Relaxed structures from a DFT study of an O vacancy holding one H in amorphous In-Ga oxide (In:Ga = 1:2)

They can include metastable forms and reference structures, such as a clean host or a free molecule. Learned potentials proposed many of the starting structures, and made any amorphous part.

A periodic cell (Ga48HIn24O107, charge +1), relaxed in r2SCAN:
180
Lattice="13.0972 0 0 0 13.0972 0 0 0 13.0972" pbc="T T T"
O 10.576 9.393 0.04
O 0.744 6.011 0.218
O 0.297 10.65 0.197
Ga 10.251 11.208 0.3
O 8.344 10.886 0.417
Ga 13.045 1.884 0.493
O 2.751 8.713 0.506
O 11.184 12.79 0.609
In 4.573 0.368 0.934
Ga 2.63 3.449 0.911
Ga 8.386 6.074 0.944
O 5.745 11.652 0.933
O 3.501 5.241 1.13
O 6.649 5.765 1.146
O 6.296 1.649 1.224
Ga 11.037 4.192 1.315
O 12.795 8.212 1.258
O 0.761 0.554 1.419
O 11.551 2.446 1.489
O 3.234 1.819 1.649
O 9.066 7.771 1.605
O 9.273 4.601 1.698
In 10.047 1.014 1.874
In 12.862 11.851 1.876
Ga 13.068 6.507 1.958
Ga 7.032 10.85 2.018
In 10.965 8.74 2.269
O 10.981 10.849 2.273
O 3.283 12.352 2.318
O 12.346 4.88 2.438
In 1.791 8.845 2.396
O 6.804 9.04 2.385
Ga 2.101 0.696 2.702
O 1.877 3.975 2.704
O 1.611 6.838 2.816
Ga 6.811 2.127 2.875
Ga 2.914 5.503 2.94
O 3.676 9.387 3.101
O 8.558 1.611 3.229
O 0.736 10.36 3.21
O 8.286 11.837 3.194
Ga 8.231 8.217 3.304
O 6.763 3.843 3.437
Ga 8.455 4.626 3.421
O 11.823 7.264 3.443
Ga 3.985 11.15 3.511
O 10.903 0.129 3.606
In 5.231 8.181 3.714
O 5.799 11.176 3.694
O 4.422 6.214 3.755
O 8.426 6.385 3.776
Ga 10.084 11.464 3.845
O 0.468 12.854 3.814
O 5.929 0.892 3.961
Ga 0.208 4.346 3.958
O 9.627 9.353 3.959
O 2.61 1.137 4.431
Ga 6.945 12.408 4.374
O 0.343 2.59 4.524
Ga 12.342 1.036 4.645
O 9.629 3.886 4.551
Ga 1.128 11.377 4.708
O 4.073 3.15 4.764
O 7.061 8.058 4.838
Ga 4.374 1.338 4.853
Ga 9.216 2.104 4.9
In 5.414 4.696 4.94
Ga 2.187 2.932 5.069
O 1.782 4.835 5.05
O 2.993 11.437 5.079
Ga 11.413 6.803 5.165
O 12.097 5.08 5.35
O 10.951 2.029 5.478
Ga 8.052 6.599 5.702
O 4.907 8.981 5.731
O 10.676 11.326 5.656
O 7.192 5.01 5.952
O 9.777 7.143 6.025
Ga 10.97 3.8 6.131
O 2.014 8.08 6.054
O 7.281 12.626 6.111
O 12.032 8.265 6.201
In 10.045 9.315 6.168
O 8.002 2.069 6.254
O 0.584 10.773 6.327
O 4.624 0.348 6.418
O 12.845 0.419 6.389
O 8.091 10.138 6.445
Ga 6.608 9.039 6.461
O 4.47 5.604 6.571
In 2.465 6.038 6.618
Ga 0.51 8.992 6.687
Ga 3.498 12.035 6.8
Ga 6.446 1.069 6.911
Ga 3.52 8.843 6.857
O 2.275 2.466 6.975
O 5.752 2.808 7.008
Ga 11.458 12.394 6.993
O 9.537 4.36 7.221
H 1.272 11.975 7.223
Ga 7.654 3.683 7.283
O 7.228 7.493 7.336
Ga 1.02 1.224 7.514
Ga 7.448 11.476 7.637
O 1.922 12.658 7.576
O 10.415 0.628 7.783
O 11.995 3.265 7.777
O 3.545 10.44 7.777
In 4.051 2.946 8.171
O 3.593 7.55 8.213
O 6.25 10.098 8.2
O 1.487 5.248 8.296
In 5.596 6.195 8.279
O 10.071 9.135 8.291
O 11.7 5.94 8.382
O 6.588 0.015 8.455
O 11.951 11.493 8.521
O 0.623 8.778 8.573
Ga 12.904 4.597 8.69
O 7.328 5.032 8.7
Ga 9.891 5.369 8.67
Ga 11.493 1.748 8.806
O 7.887 2.612 8.919
O 8.674 11.745 9.036
In 8.713 0.778 9.127
In 8.162 8.296 9.13
O 0.205 1.416 9.177
O 4.278 4.784 9.191
In 11.654 7.886 9.156
Ga 4.808 10.528 9.32
O 4.006 12.244 9.583
O 4.793 1.823 9.731
O 9.671 6.939 9.676
In 10.363 10.744 9.698
In 0.481 10.78 9.69
Ga 2.578 4.911 9.844
O 6.42 7.392 9.842
In 2.352 8.096 9.795
O 2.406 3.11 10.12
Ga 5.598 0.167 10.169
Ga 7.797 3.977 10.155
O 10.366 1.498 10.255
O 9.628 4.479 10.332
O 13.046 4.092 10.499
O 11.906 9.599 10.473
O 4.175 9.192 10.563
Ga 2.468 12.315 10.662
O 8.661 9.567 10.794
O 5.974 11.316 10.776
O 7.461 0.449 10.926
Ga 0.818 2.249 10.874
O 1.983 6.306 10.859
Ga 3.741 2.086 11.247
O 11.921 6.86 11.215
Ga 5.458 7.879 11.25
O 2.212 0.919 11.308
O 1.267 9.035 11.308
In 7.961 11.523 11.321
Ga 10.179 5.938 11.399
O 10.085 11.974 11.541
O 6.957 3.721 11.766
Ga 10.688 0.735 11.929
O 12.468 1.403 11.91
Ga 12.904 5.291 11.92
O 5.027 0.78 12.026
O 4.544 6.491 11.952
O 8.79 6.668 12.336
In 12.431 8.747 12.335
O 3.13 11.408 12.277
In 7.231 1.779 12.492
O 3.948 3.396 12.535
O 6.322 8.898 12.509
In 5.003 10.512 12.476
O 11.228 4.928 12.746
Ga 1.914 10.107 12.674
In 8.481 8.747 12.784
O 1.103 3.155 12.915
In 2.675 6.698 12.886
O 9.246 1.382 13.044
In 5.414 4.833 12.952

A periodic cell (Ga48HIn24O107, charge +1), relaxed in HSE06:
180
Lattice="13.0972 0 0 0 13.0972 0 0 0 13.0972" pbc="T T T"
O 10.567 9.404 0.042
O 0.748 6.013 0.201
O 0.306 10.641 0.195
Ga 10.24 11.212 0.297
O 8.338 10.888 0.41
Ga 13.052 1.873 0.5
O 2.725 8.685 0.506
O 11.179 12.781 0.616
In 4.592 0.372 0.943
Ga 2.644 3.441 0.917
O 5.742 11.647 0.935
Ga 8.39 6.088 0.953
O 3.49 5.25 1.089
O 6.666 5.718 1.118
O 6.32 1.63 1.228
O 12.765 8.201 1.242
Ga 11.051 4.203 1.323
O 0.75 0.546 1.441
O 11.552 2.453 1.477
O 3.238 1.807 1.641
O 9.049 7.79 1.607
O 9.297 4.632 1.715
In 10.068 1.02 1.879
Ga 13.072 6.512 1.946
In 12.871 11.835 1.869
Ga 7.025 10.856 2.03
In 10.953 8.742 2.263
O 10.998 10.846 2.286
O 3.297 12.357 2.31
O 12.379 4.876 2.436
In 1.813 8.839 2.397
O 6.796 9.052 2.411
Ga 2.112 0.689 2.699
O 1.926 3.99 2.726
O 1.607 6.846 2.815
Ga 6.824 2.126 2.877
Ga 2.934 5.532 2.884
O 3.688 9.385 3.101
O 8.575 1.628 3.219
O 0.772 10.364 3.185
O 8.283 11.836 3.208
Ga 8.227 8.228 3.314
O 6.76 3.839 3.435
Ga 8.446 4.632 3.419
O 11.802 7.255 3.416
Ga 3.985 11.151 3.5
O 10.899 0.136 3.614
O 4.44 6.224 3.703
In 5.235 8.191 3.736
O 5.795 11.202 3.686
O 8.374 6.388 3.765
Ga 10.088 11.465 3.847
O 0.469 12.846 3.825
O 5.941 0.909 3.977
Ga 0.216 4.351 3.977
O 9.627 9.356 3.956
O 2.636 1.161 4.411
Ga 6.943 12.415 4.382
O 0.351 2.585 4.507
Ga 12.345 1.038 4.65
O 9.607 3.901 4.563
Ga 1.132 11.367 4.697
O 4.084 3.166 4.834
Ga 4.389 1.356 4.874
Ga 9.216 2.116 4.897
In 5.407 4.729 4.918
O 7.061 8.069 4.851
Ga 2.191 2.933 5.078
O 1.752 4.812 5.104
Ga 11.406 6.812 5.142
O 2.994 11.444 5.061
O 12.074 5.086 5.339
O 10.952 2.052 5.468
Ga 8.043 6.6 5.701
O 4.913 8.988 5.742
O 10.668 11.323 5.662
O 7.171 5.014 5.951
O 9.769 7.158 5.984
Ga 10.947 3.817 6.132
O 2.012 8.063 6.084
O 7.275 12.616 6.121
O 7.996 2.072 6.241
O 12.029 8.274 6.164
In 10.043 9.313 6.171
O 0.599 10.752 6.311
O 4.627 0.337 6.418
O 12.828 0.423 6.4
O 4.492 5.739 6.507
Ga 6.614 9.039 6.477
O 8.101 10.131 6.475
In 2.472 6.027 6.629
Ga 0.503 8.979 6.688
Ga 3.498 12.025 6.78
Ga 6.46 1.06 6.923
Ga 3.527 8.828 6.864
O 2.282 2.431 6.986
O 5.757 2.783 7.042
Ga 11.443 12.395 6.998
O 9.519 4.396 7.219
H 1.274 11.952 7.203
Ga 7.64 3.681 7.279
O 7.241 7.494 7.343
Ga 1.021 1.197 7.521
O 1.917 12.635 7.558
Ga 7.451 11.475 7.651
O 10.411 0.628 7.793
O 11.949 3.288 7.802
O 3.555 10.438 7.762
In 4.05 2.892 8.178
O 3.583 7.561 8.234
O 6.246 10.109 8.199
O 1.473 5.233 8.283
In 5.59 6.193 8.264
O 10.08 9.122 8.297
O 11.704 5.953 8.409
O 6.602 0.017 8.469
O 11.939 11.491 8.523
O 0.6 8.777 8.576
Ga 12.895 4.598 8.698
O 7.274 5.001 8.704
Ga 9.911 5.361 8.682
Ga 11.487 1.751 8.806
O 7.924 2.608 8.909
O 8.68 11.749 9.046
In 8.718 0.775 9.147
O 4.23 4.771 9.088
In 8.165 8.279 9.136
O 0.201 1.437 9.17
In 11.646 7.889 9.183
Ga 4.803 10.525 9.314
O 4.008 12.23 9.599
O 4.781 1.807 9.749
O 9.664 6.932 9.677
In 10.358 10.736 9.694
In 0.466 10.779 9.685
Ga 2.566 4.901 9.818
O 6.407 7.397 9.823
In 2.341 8.107 9.789
Ga 7.792 3.962 10.144
Ga 5.598 0.158 10.183
O 2.408 3.114 10.155
O 10.373 1.485 10.261
O 9.612 4.49 10.338
O 13.056 4.109 10.508
O 11.901 9.606 10.48
O 4.176 9.195 10.556
Ga 2.473 12.299 10.673
O 2.013 6.311 10.831
O 8.656 9.565 10.788
O 5.989 11.318 10.773
O 7.461 0.447 10.944
Ga 0.823 2.247 10.884
O 11.902 6.872 11.225
Ga 5.454 7.886 11.236
O 2.209 0.906 11.298
Ga 3.738 2.071 11.268
O 1.257 9.015 11.307
In 7.97 11.522 11.311
Ga 10.165 5.945 11.406
O 10.083 11.972 11.541
O 6.955 3.693 11.752
Ga 10.692 0.732 11.935
O 12.47 1.404 11.918
Ga 12.884 5.309 11.918
O 4.556 6.491 11.944
O 5.015 0.757 12.036
In 12.421 8.765 12.341
O 3.134 11.37 12.268
O 8.797 6.689 12.35
In 7.254 1.777 12.504
O 6.319 8.904 12.494
In 5.024 10.532 12.464
O 3.976 3.376 12.553
O 11.223 4.936 12.75
Ga 1.914 10.082 12.666
In 8.476 8.76 12.781
O 1.121 3.13 12.935
In 5.419 4.832 12.926
In 2.673 6.693 12.85
O 9.258 1.376 13.055
